Relaxed structures: Fm-3m Pt(111) on Fd-3m C(110)

5 cells of Pt(111) on 4 of C(110), with [1-21] along [1-10]; the film is strained by +4.4% and +2.3% in the plane and −3.9% along its normal. The learned potential PET-MAD placed the film on the substrate, for up to three pairs of terminations. DFT then relaxed up to 6 Å on each side of the interface, with the rest of the substrate held and the rest of the film rigid, and the same atoms of each slab alone.

The interface (C88H8Pt30), relaxed in r2SCAN+rVV10:
126
Lattice="-5.0329 0 0 -2.5165 -7.1176 0 0 0 40.32" pbc="T T F"
H -5.034 -5.921 7.015
H -2.518 -5.921 7.015
H -6.292 -3.867 7.015
H -3.775 -3.867 7.015
H -5.034 -2.362 7.015
H -2.518 -2.362 7.015
H -3.775 -0.309 7.015
H -1.259 -0.309 7.015
C -5.033 -5.32 7.926
C -2.517 -5.32 7.926
C -6.291 -4.468 7.926
C -3.775 -4.468 7.926
C -5.033 -1.761 7.926
C -2.517 -1.761 7.926
C -3.775 -0.909 7.926
C -1.258 -0.909 7.926
C -6.292 -7.115 9.154
C -3.775 -7.115 9.154
C -5.033 -6.232 9.155
C -2.517 -6.232 9.155
C -3.775 -3.556 9.154
C -1.259 -3.556 9.154
C -5.033 -2.673 9.155
C -2.517 -2.673 9.155
C -5.033 -5.339 10.411
C -2.516 -5.339 10.411
C -6.292 -4.449 10.41
C -3.775 -4.449 10.41
C -5.033 -1.78 10.411
C -2.516 -1.78 10.411
C -3.775 -0.89 10.41
C -1.259 -0.89 10.41
C -5.033 -6.228 11.665
C -2.517 -6.228 11.665
C -3.775 -3.559 11.665
C -1.258 -3.559 11.665
C -5.033 -2.669 11.665
C -2.517 -2.669 11.665
C -3.775 0 11.665
C -1.258 0 11.665
C -5.033 -5.338 12.923
C -2.517 -5.338 12.923
C -6.291 -4.449 12.923
C -3.775 -4.449 12.923
C -5.033 -1.779 12.923
C -2.517 -1.779 12.923
C -3.775 -0.89 12.923
C -1.258 -0.89 12.923
C -5.033 -6.228 14.181
C -2.517 -6.228 14.181
C -3.775 -3.559 14.181
C -1.258 -3.559 14.181
C -5.033 -2.669 14.181
C -2.517 -2.669 14.181
C -3.775 0 14.181
C -1.258 0 14.181
C -5.033 -5.338 15.44
C -2.517 -5.338 15.44
C -6.291 -4.449 15.44
C -3.775 -4.449 15.44
C -5.033 -1.779 15.44
C -2.517 -1.779 15.44
C -3.775 -0.89 15.44
C -1.258 -0.89 15.44
C -5.033 -6.228 16.698
C -2.517 -6.228 16.698
C -3.775 -3.559 16.698
C -1.258 -3.559 16.698
C -5.033 -2.669 16.698
C -2.517 -2.669 16.698
C -3.775 0 16.698
C -1.258 0 16.698
C -5.035 -5.331 17.944
C -1.258 -0.891 17.95
C -2.51 -5.335 17.964
C -6.284 -4.446 17.951
C -3.778 -4.449 17.962
C -5.032 -1.777 17.971
C -2.515 -1.787 17.951
C -3.772 -0.898 17.958
C -6.271 -7.112 19.216
C -3.784 -7.09 19.192
C -5.044 -6.225 19.184
C -2.51 -6.245 19.231
C -6.286 -3.555 19.215
C -3.785 -3.55 19.248
C -2.506 -2.702 19.201
C -5.032 -2.667 19.264
C -5.061 -5.34 20.43
C -2.532 -5.316 20.445
C -6.341 -4.457 20.443
C -3.812 -4.517 20.438
C -2.452 -1.82 20.416
C -3.694 -0.938 20.43
C -1.289 -0.876 20.387
C -5.016 -1.636 20.458
Pt -4.881 -6.859 21.961
Pt -1.833 -3.123 22.078
Pt -2.344 -5.975 22.413
Pt -4.24 -4.129 22.427
Pt -4.759 -1.537 22.495
Pt -6.222 -4.346 24.466
Pt -1.369 -1.511 24.537
Pt -3.833 -5.814 24.636
Pt -3.78 -0.075 24.555
Pt -3.71 -2.885 24.66
Pt -5.458 -5.777 26.777
Pt -2.885 -4.369 26.761
Pt -5.443 -2.948 26.753
Pt -2.913 -1.487 26.8
Pt -0.401 -0.112 26.775
Pt -2.063 -5.785 28.929
Pt -4.579 -4.361 28.929
Pt -2.063 -2.938 28.929
Pt -4.579 -1.514 28.929
Pt -2.063 -0.091 28.929
Pt -3.726 -5.783 31.086
Pt -6.243 -4.359 31.086
Pt -3.726 -2.936 31.086
Pt -1.21 -1.512 31.086
Pt -3.726 -0.089 31.086
Pt -5.387 -5.779 33.28
Pt -2.87 -4.356 33.28
Pt -5.387 -2.932 33.28
Pt -2.87 -1.508 33.28
Pt -0.354 -0.085 33.28

The strained slab of Fm-3m Pt(111) alone (Pt30), relaxed in r2SCAN+rVV10:
30
Lattice="-5.0329 0 0 -2.5165 -7.1176 0 0 0 24" pbc="T T F"
Pt -2.106 -5.802 6.597
Pt -4.622 -4.378 6.597
Pt -2.106 -2.955 6.597
Pt -4.622 -1.531 6.597
Pt -2.106 -0.108 6.597
Pt -3.753 -5.798 8.788
Pt -6.27 -4.375 8.788
Pt -3.753 -2.951 8.788
Pt -1.237 -1.528 8.788
Pt -3.753 -0.104 8.788
Pt -5.417 -5.793 10.935
Pt -2.9 -4.369 10.935
Pt -5.417 -2.946 10.935
Pt -2.9 -1.522 10.935
Pt -0.384 -0.099 10.935
Pt -2.057 -5.792 13.081
Pt -4.574 -4.369 13.081
Pt -2.057 -2.945 13.081
Pt -4.574 -1.522 13.081
Pt -2.057 -0.098 13.081
Pt -3.72 -5.79 15.237
Pt -6.237 -4.366 15.237
Pt -3.72 -2.943 15.237
Pt -1.204 -1.519 15.237
Pt -3.72 -0.096 15.237
Pt -5.381 -5.786 17.431
Pt -2.865 -4.363 17.431
Pt -5.381 -2.939 17.431
Pt -2.865 -1.516 17.431
Pt -0.348 -0.092 17.431
